Relaxed structures: amorphous B37Si32Y31 oxynitride with 50% N

A learned potential made each cell by melting and quenching, and DFT then relaxed it at 0 K.

A cell of the glass, with its volume free (B16N29O28Si14Y13), relaxed in r2SCAN+rVV10:
100
Lattice="10.7378 0 0 0 10.7378 0 0 0 10.7378" pbc="T T T"
N 1.162 1.792 0.06
B 5.185 2.664 0.178
O 8.08 4.528 0.205
O 8.817 1.24 0.333
B 9.389 4.341 0.448
Y 6.191 5.837 0.366
B 6.241 9.303 0.637
O 3.074 10.094 0.848
N 6.506 10.686 0.932
N 7.043 8.137 1.011
O 4.041 5.97 1.068
O 1.273 5.932 1.244
O 0.802 9.478 1.161
Y 3.011 1.802 1.415
Si 7.863 0.776 1.591
N 5.042 2.735 1.561
O 9.934 4.565 1.718
O 9.929 6.969 1.696
B 2.039 9.65 1.695
Si 2.766 5.499 1.917
B 10.701 5.827 2.035
N 2.556 3.88 2.314
N 7.558 2.117 2.59
Si 6.136 2.995 2.733
O 8.567 10.476 2.654
O 6.576 4.642 2.801
Y 8.451 8.223 2.803
O 2.288 9.521 3.034
O 2.649 6.454 3.36
O 5.719 7.195 3.395
O 0.142 5.661 3.468
B 2.443 3.334 3.602
N 2.692 1.824 3.735
Y 9.016 4.253 3.765
Si 6.449 5.877 3.931
Y 4.03 8.376 4.017
O 4.938 10.697 3.999
O 8.039 6.212 4.068
N 5.434 2.617 4.314
Si 1.469 5.824 4.414
Y 7.287 0.661 4.456
Si 4.178 1.342 4.456
N 2.059 4.232 4.742
Y 1.304 0.033 4.75
O 7.741 9.139 4.759
O 8.317 2.532 5.103
B 5.076 3.727 5.176
N 5.666 5.069 5.246
O 10.381 9.233 5.304
O 10.181 4.085 5.737
O 1.135 6.733 5.66
N 10.657 1.267 5.823
Si 8.864 9.14 5.918
B 2.647 4.102 6.012
N 4.045 7.3 5.98
N 3.777 1.061 6.149
Si 9.627 2.605 6.061
N 3.96 3.493 6.057
O 2.35 9.609 6.324
Si 5.087 6.077 6.532
B 5.01 8.139 6.652
O 8.475 10.646 6.657
B 3.881 2.278 6.847
N 5.087 9.496 6.924
O 6.112 7.272 7.088
Y 0.67 8.189 7.137
Si 3.633 10.349 7.068
N 8.84 8.161 7.229
Si 9.899 0.687 7.257
N 2.086 4.615 7.302
N 6.602 3.495 7.544
B 7.487 4.483 7.489
N 8.456 5.343 7.651
N 9.398 2.263 7.772
B 3.2 5.063 7.831
Y 10.623 4.572 7.962
N 4.52 5.296 8.043
N 4.043 2.436 8.247
Si 8.842 6.879 8.323
Y 6.895 9.295 8.306
O 10.631 10.389 8.26
Si 5.212 3.695 8.486
N 3.388 0.025 8.736
N 10.527 6.707 8.728
B 3.996 1.288 9.11
O 6.745 0.59 9.257
Y 7.895 2.611 9.491
N 7.673 7.223 9.559
O 2.406 8.411 9.666
Si 3.53 9.545 10.014
N 5.685 3.717 10.087
N 10.236 3.766 10.16
N 5.262 9.416 10.21
Y 10.482 0.026 10.441
B 5.801 0.29 10.358
N 4.66 1.358 10.382
B 0.41 2.829 10.544
B 8.051 8.072 10.634
O 9.202 8.875 10.624
Y 0.504 7.544 10.666

A cell of the glass, with its volume free (B16N28O29Si13Y14), relaxed in r2SCAN+rVV10:
100
Lattice="10.6537 0 0 0 10.6537 0 0 0 10.6537" pbc="T T T"
B 4.609 1.34 0.252
O 0.664 4.714 0.33
N 1.736 9.275 0.299
Si 3.015 8.159 0.413
N 2.298 6.65 0.46
N 3.417 1.176 0.741
O 6.57 7.608 0.81
N 5.702 5.305 0.997
Si 5.636 8.945 1.049
B 6.795 6.245 1.112
Si 1.945 5.218 1.238
N 3.422 4.411 1.361
N 8.146 6.069 1.533
N 10.028 10.28 1.459
N 4.156 8.429 1.741
Si 0.859 9.566 1.704
B 4.563 5.217 1.864
N 7.787 3.538 1.979
O 0.292 7.95 2.022
Y 8.485 8.414 2.053
O 6.566 9.781 2.062
B 8.346 4.846 2.208
Y 9.283 1.598 2.272
O 0.849 2.156 2.295
Y 3.281 2.405 2.581
O 1.164 5.516 2.736
O 4.451 6.03 3.031
O 1.667 10.118 2.992
Si 6.839 2.984 3.284
Si 0.941 7.065 3.256
Si 4.051 7.596 3.338
O 5.242 3.045 3.357
O 7.39 1.48 3.549
O 9.049 4.998 3.456
B 0.721 2.51 3.612
O 2.411 7.609 3.705
O 3.715 0.441 3.912
O 8.365 9.422 4.011
B 2.517 10.418 4.036
O 10.122 2.553 4.201
Y 6.052 10.461 4.166
N 1.884 3.049 4.271
N 10.498 7.174 4.473
O 7.204 4.042 4.588
B 8.258 4.94 4.602
N 4.888 8.276 4.691
Y 0.209 4.702 4.892
O 2.113 10.158 5.32
B 9.441 6.967 5.416
Si 8.762 9.524 5.585
B 2.071 3.117 5.677
N 8.707 5.7 5.693
O 10.057 10.463 5.939
N 5.585 1.513 6.019
Y 5.49 3.82 6.081
N 3.353 3.302 6.249
Y 0.916 8.537 6.222
N 7.282 10.111 6.242
Si 4.83 7.58 6.273
N 9.164 8.051 6.33
O 1.134 6.02 6.351
O 5.667 6.164 6.415
Y 3.556 0.78 6.518
O 0.922 3.102 6.489
Si 6.939 1.113 6.902
N 3.274 7.457 7.008
O 8.094 2.22 7.056
Y 10.152 1.627 7.177
Y 7.629 6.77 7.461
B 6.567 9.7 7.464
Si 2.152 6.202 7.559
N 5.685 8.563 7.683
Si 3.297 3.496 7.963
O 2.689 9.741 8.015
B 2.898 8.34 8.244
N 6.622 0.184 8.331
O 2.985 1.932 8.364
O 4.883 3.843 8.378
O 1.481 7.567 8.429
N 2.52 4.9 8.519
O 9.376 6.356 8.82
N 10.338 0.222 9.128
O 7.275 5.261 9.053
B 5.072 8.686 9.078
B 8.684 5.255 9.313
N 3.856 7.987 9.463
B 6.081 0.225 9.646
Y 1.933 0.653 9.778
B 9.997 1.528 9.828
N 0.377 2.495 9.776
N 9.241 4.136 9.899
Y 4.295 5.528 9.854
N 5.599 9.573 10.094
B 10.578 3.782 10.205
Y 0.153 7.228 10.229
N 5.84 1.435 10.364
Y 7.235 3.264 10.389
O 8.963 8.734 10.409
Si 9.39 10.319 10.467
N 8.746 1.334 10.589

A cell of the glass, with its volume free (B15N28O28Si14Y13), relaxed in r2SCAN+rVV10:
98
Lattice="10.5838 0 0 0 10.5838 0 0 0 10.5838" pbc="T T T"
Y 9.532 3.7 0.258
O 1.237 9.674 0.421
O 8.029 7.147 0.543
Si 5.478 9.684 0.734
Si 0.263 8.408 0.757
O 4.468 8.367 0.804
N 7.504 4.811 0.936
Y 5.973 2.978 1.044
Si 8.389 9.977 1.278
O 4.691 4.686 1.466
Si 1.642 5.763 1.478
B 7.735 6.039 1.506
O 6.877 9.234 1.534
N 4.819 0.375 1.623
O 1.284 7.401 1.589
N 0.305 4.799 1.749
B 8.606 7.624 1.74
N 9.496 8.737 1.805
Y 2.802 9.454 1.981
N 9.581 2.587 2.296
O 8.226 0.343 2.609
O 2.621 5.457 2.748
N 8.061 6.772 2.73
O 6.908 2.603 2.937
Si 0.248 3.524 2.881
Si 4.187 5.004 2.999
B 4.732 0.435 3.057
B 2.456 1.592 3.233
Si 8.369 1.894 3.182
N 1.632 2.598 3.244
O 4.866 6.463 3.358
N 3.39 0.699 3.574
N 1.208 9.456 3.676
Y 7.247 9 3.938
O 5.602 10.524 4.041
N 4.45 3.815 4.13
B 1.831 8.244 4.206
N 3.286 8.211 4.163
B 0.029 9.709 4.23
B 4.512 7.423 4.283
O 10.476 4.223 4.404
Y 9.308 6.157 4.514
N 0.928 7.21 4.715
O 8.405 1.952 4.819
O 7.15 5.379 4.924
N 9.504 9.912 4.939
Y 6.456 3.34 5.059
Y 2.707 3.247 5.288
N 5.566 7.776 5.27
B 1.548 6.279 5.396
O 8.437 7.905 5.433
Y 4.009 9.895 5.634
B 10.399 3.952 5.836
O 2.089 5.32 6.018
Si 6.329 6.378 5.952
B 9.208 8.903 6.057
O 0.471 2.835 6.241
Y 9.633 1.042 6.507
N 3.418 1.399 6.532
N 9.808 4.988 6.622
O 5.133 5.367 6.555
O 1.273 0.093 6.693
B 2.19 0.952 7.199
N 7.442 3.513 7.237
O 7.457 6.365 7.194
O 5.695 9.964 7.252
N 9.461 9.116 7.402
Si 8.356 4.919 7.528
B 4.15 5.157 7.466
N 3.441 3.96 7.754
O 1.536 7.373 7.859
B 2.871 7.544 7.935
N 3.505 8.789 7.946
O 7.723 0.707 8.002
Si 3.696 2.318 7.992
O 3.592 6.279 8.196
Si 6.137 0.509 8.403
Y 1.461 5.16 8.416
N 5.334 2.01 8.469
Si 5.094 8.897 8.489
N 2.162 1.566 8.554
Y 0.758 9.502 8.598
Si 6.656 3.165 8.695
N 10.237 1.29 8.817
O 5.898 7.576 8.936
Y 8.316 7.759 8.935
B 0.836 2.095 8.988
N 8.542 5.234 9.23
Si 8.648 1.055 9.404
O 0.746 3.388 9.487
N 6.04 4.506 9.572
N 5.629 10.068 9.663
O 10.385 7.812 9.914
N 7.66 2.362 9.966
B 7.358 4.961 10.049
N 8.624 10.232 10.282
Y 4.608 6.185 10.382
O 2.376 5.692 10.579

A cell of the glass, with its volume free (B16N29O28Si14Y13), relaxed in r2SCAN+rVV10:
100
Lattice="10.5822 0 0 0 10.5822 0 0 0 10.5822" pbc="T T T"
N 1.008 1.346 0.007
O 2.647 3.514 0.136
O 8.245 9.287 0.18
Y 8.632 4.777 0.326
N 6.551 1.385 0.45
O 6.28 5.885 0.376
B 4.092 7.351 0.374
Si 8.289 1.102 0.451
N 5.114 3.378 0.506
Si 2.487 0.643 0.817
O 9.136 2.528 0.842
B 1.239 9.109 0.828
B 3.813 3.431 0.92
Y 6.842 7.953 0.94
Si 5.078 0.6 1.025
B 9.304 9.525 1.002
Si 0.231 2.495 1.132
N 10.467 8.638 1.092
O 0.197 4.127 1.467
Y 2.002 5.428 1.6
N 3.891 6.84 1.571
N 9.125 0.203 1.701
N 8.787 6.867 1.668
B 10.123 7.387 1.733
O 3.69 1.36 1.847
N 1.952 9.899 1.809
N 5.571 9.846 2.023
Y 5.483 4.969 2.238
O 3.518 3.858 2.252
O 0.493 6.723 2.48
O 7.822 4.565 2.613
N 0.681 1.931 2.696
Si 9.917 0.887 3.083
Si 8.127 6.15 3.064
B 6.384 10.129 3.104
N 6.618 6.956 3.25
Y 4.147 8.302 3.334
Si 1.581 9.725 3.461
Y 10.149 3.823 3.796
O 8.974 1.936 3.925
Y 2.988 2.137 3.947
O 2.039 8.215 3.927
O 1.754 4.86 3.968
N 0.007 10.189 4.002
N 4.444 5.854 4.177
N 7.077 10.232 4.184
O 2.812 10.476 4.266
O 5.222 2.106 4.48
N 9.126 5.985 4.467
Si 5.818 6.623 4.78
Si 3.139 5.078 4.935
Y 0.681 6.81 4.931
O 5.19 8.09 5.311
B 10.097 9.817 5.329
Y 7.378 1.556 5.437
B 4.954 3.036 5.498
N 3.656 3.63 5.531
B 8.417 6.099 5.72
N 7.008 6.249 5.942
O 0.271 8.744 5.853
O 0.447 3.448 6.049
O 2.478 6.097 6.041
Y 7.187 8.884 6.003
N 9.132 10.414 6.186
O 2.258 1.511 6.285
O 6.004 3.217 6.376
Y 2.139 9.946 6.457
O 8.726 2.994 6.667
B 10.046 2.829 6.928
O 9.22 6.067 6.891
O 6.155 0.149 6.968
Si 1.694 2.777 7.152
B 9.419 9.665 7.447
B 5.04 10.445 7.509
Y 7.246 4.428 7.65
N 8.546 8.599 7.75
O 2.124 8.076 7.789
N 0.223 2.146 7.929
N 3.893 9.986 7.947
Y 3.362 6.111 8.051
N 2.509 3.778 8.196
Si 8.921 7.065 8.288
N 0.135 9.953 8.285
O 5.437 5.534 8.665
Si 0.894 8.459 8.813
N 10.488 7.094 9.009
Si 10.573 0.944 9.107
N 7.731 6.274 9.173
O 10.151 4.74 9.388
B 0.454 5.775 9.363
B 2.28 4.189 9.507
Si 3.533 9.347 9.521
O 8.991 0.929 9.556
B 6.388 5.958 9.559
O 7.175 3.42 9.721
N 1.855 5.589 9.766
N 4.484 7.962 9.826
N 1.875 8.988 10.122
N 3.866 0.131 10.477
B 6.242 2.785 10.523

A cell of the glass, with its volume free (B16N28O29Si13Y14), relaxed in r2SCAN+rVV10:
100
Lattice="10.7773 0 0 0 10.7773 0 0 0 10.7773" pbc="T T T"
Y 1.322 3.839 0.224
N 4.341 1.316 0.349
O 10.28 2.109 0.261
N 1.522 6.173 0.316
O 8.578 10.019 0.453
N 5.818 4.138 0.676
N 7.787 5.782 0.746
B 7.175 4.521 0.841
Y 4.121 6.098 0.974
Y 6.267 1.912 1.118
O 7.997 3.372 1.086
Y 3.307 10.129 1.062
N 2.163 1.877 1.334
B 3.591 2.042 1.335
Si 9.533 2.963 1.389
O 10.396 4.309 1.646
B 1.426 6.206 1.712
N 0.973 9.616 1.672
B 8.77 9.659 1.727
O 3.659 8.066 2.064
B 0.807 8.378 2.118
O 2.24 5.25 2.303
O 8.202 8.497 2.303
O 4.258 2.75 2.386
Y 9.206 6.153 2.457
N 0.649 7.119 2.578
N 9.585 10.452 2.636
B 0.228 10.572 2.561
B 1.767 1.749 2.742
N 6.99 0.626 2.947
O 9.286 2.274 2.851
N 5.142 6.138 3.009
O 4.225 10.706 2.964
N 0.93 0.761 3.329
Si 4.536 7.636 3.361
Si 8.606 0.835 3.452
B 3.505 3.288 3.484
O 5.887 8.785 3.649
Si 5.687 10.617 3.667
N 2.263 2.645 3.792
Si 7.616 8.356 3.875
B 5.2 5.125 4.075
N 7.97 6.79 4.218
N 3.956 4.347 4.284
Y 2.108 5.663 4.495
O 10.544 4.88 4.554
Y 0.069 2.515 4.674
O 3.657 7.692 4.738
O 7.983 9.474 4.944
O 9.095 1.165 4.964
Y 2.966 0.697 5.148
N 6.131 4.874 5.113
N 5.333 0.102 5.258
Si 7.309 5.986 5.59
B 9.937 5.334 5.721
O 8.66 5.119 6.074
O 1.141 1.396 6.213
Y 4.979 8.763 6.308
Y 4.526 4.077 6.537
O 2.111 4.423 6.511
Si 5.592 0.955 6.693
O 0.024 5.923 6.657
Y 8.435 10.749 6.687
N 6.659 7.045 6.775
N 4.148 1.785 6.893
O 2.938 9.799 6.858
O 7.009 1.851 7.013
B 0.719 1.039 7.465
Si 1.034 5.001 7.568
N 4.18 6.144 7.631
O 6.124 10.434 7.583
O 10.164 1.138 7.782
Si 5.728 6.759 8.146
B 2.621 10.3 8.1
O 1.793 6.212 8.437
N 1.627 0.511 8.478
B 3.204 6.638 8.469
O 5.237 8.346 8.528
N 8.908 9.674 8.525
Si 7.112 2.521 8.592
N 5.607 3.33 8.643
N 8.498 3.427 8.742
B 9.764 3.665 8.712
N 0.327 4.004 8.736
Y 3.628 1.885 9.107
Si 9.31 8.222 9.209
O 3.487 10.03 9.194
B 4.208 8.737 9.539
N 3.154 7.622 9.554
N 0.15 8.244 9.598
Y 6.857 9.722 9.641
O 7.07 1.307 9.736
N 5.975 5.991 9.674
N 7.923 7.508 9.691
Y 10.355 0.132 9.801
Si 1.448 7.256 9.827
Si 5.27 4.38 9.883
O 3.566 4.213 10.078
B 7.285 6.423 10.348
O 4.939 9.043 10.74

A cell of the glass, with its volume free (B16N29O28Si14Y13), relaxed in r2SCAN+rVV10:
100
Lattice="10.7674 0 0 0 10.7674 0 0 0 10.7674" pbc="T T T"
N 8.839 10.164 0.017
Si 4.99 4.819 0.069
B 0.462 3.303 0.209
O 8.796 7.341 0.157
Y 8.36 3.947 0.381
B 3.728 3.08 0.466
N 6.578 5.275 0.599
N 2.93 1.845 0.715
Si 5.32 9.809 0.737
O 6.766 2.424 0.754
N 10.576 3.602 1.312
N 3.931 4.211 1.302
Si 8.296 10.264 1.615
N 3.902 9.786 1.723
B 2.822 8.714 1.78
O 6.611 10.102 1.815
O 3.033 7.34 1.858
O 1.536 9.069 1.861
Si 3.436 0.776 1.957
O 0.977 5.932 1.962
Y 7.642 6.947 2.004
Y 0.24 10.646 2.001
O 9.078 5.363 2.33
N 8.833 0.933 2.38
N 9.15 8.985 2.357
Si 10.662 4.821 2.519
B 1.928 6.725 2.547
Y 5.62 3.49 2.627
O 4.747 1.418 2.672
O 2.142 0.664 2.947
B 8.265 1.953 3.043
O 6.215 5.571 3.436
N 7.655 2.972 3.634
Y 5.825 10.623 3.912
N 1.908 6.892 3.979
Si 8.938 8.699 3.981
N 10.668 4.37 4.188
O 8.085 7.255 4.201
O 1.633 2.539 4.296
B 2.044 1.113 4.372
O 4.187 4.344 4.417
B 3.149 7.013 4.411
Y 8.354 4.982 4.612
O 7.815 9.754 4.552
B 0.494 3.168 4.738
Si 5.192 5.637 4.698
N 0.957 0.274 5.019
O 3.364 0.891 4.981
N 4.316 7.031 5.03
N 10.204 8.421 5.061
B 3.395 3.979 5.566
O 5.309 9.405 5.605
B 4.207 1.679 5.738
N 5.607 1.241 5.826
Si 0.418 9.564 5.783
B 0.035 0.959 5.859
N 10.624 2.407 5.914
O 2.337 4.713 5.995
N 6.163 5.154 6.047
Y 0.811 6.413 6.028
B 9.252 2.679 6.344
O 8.34 1.629 6.396
N 3.859 2.908 6.383
Y 8.142 8.246 6.535
O 1.595 8.662 6.479
N 10.046 10.723 6.628
B 8.639 0.301 6.687
N 8.626 3.871 6.696
O 9.297 6.349 6.74
Si 5.841 10.547 6.668
B 6.15 6.232 6.854
Y 6.413 2.952 7.033
Y 3.763 8.461 7.082
N 7.486 10.339 7.104
N 6.197 7.348 7.525
Y 1.836 3.155 7.629
O 0.25 4.814 7.738
Si 9.405 5.003 7.7
O 2.804 6.555 7.946
N 4.938 10.185 8.01
N 2.793 1.28 8.703
O 8.564 8.478 8.759
B 3.599 6.243 8.884
O 6.824 1.874 8.964
O 8.546 5.038 9.107
Si 3.782 10.717 9.1
Y 7.133 10.305 9.262
N 2.739 9.387 9.409
Y 6.959 6.802 9.612
N 4.59 6.001 9.705
N 0.917 2.825 9.824
O 0.302 8.712 9.882
B 1.427 9.564 9.913
N 4.66 3.218 10.027
Si 1.927 1.472 10.123
Si 9.445 8.659 10.168
Si 5.81 1.995 10.26
N 5.128 0.381 10.434
O 1.088 0.092 10.591
O 6.003 8.595 10.67
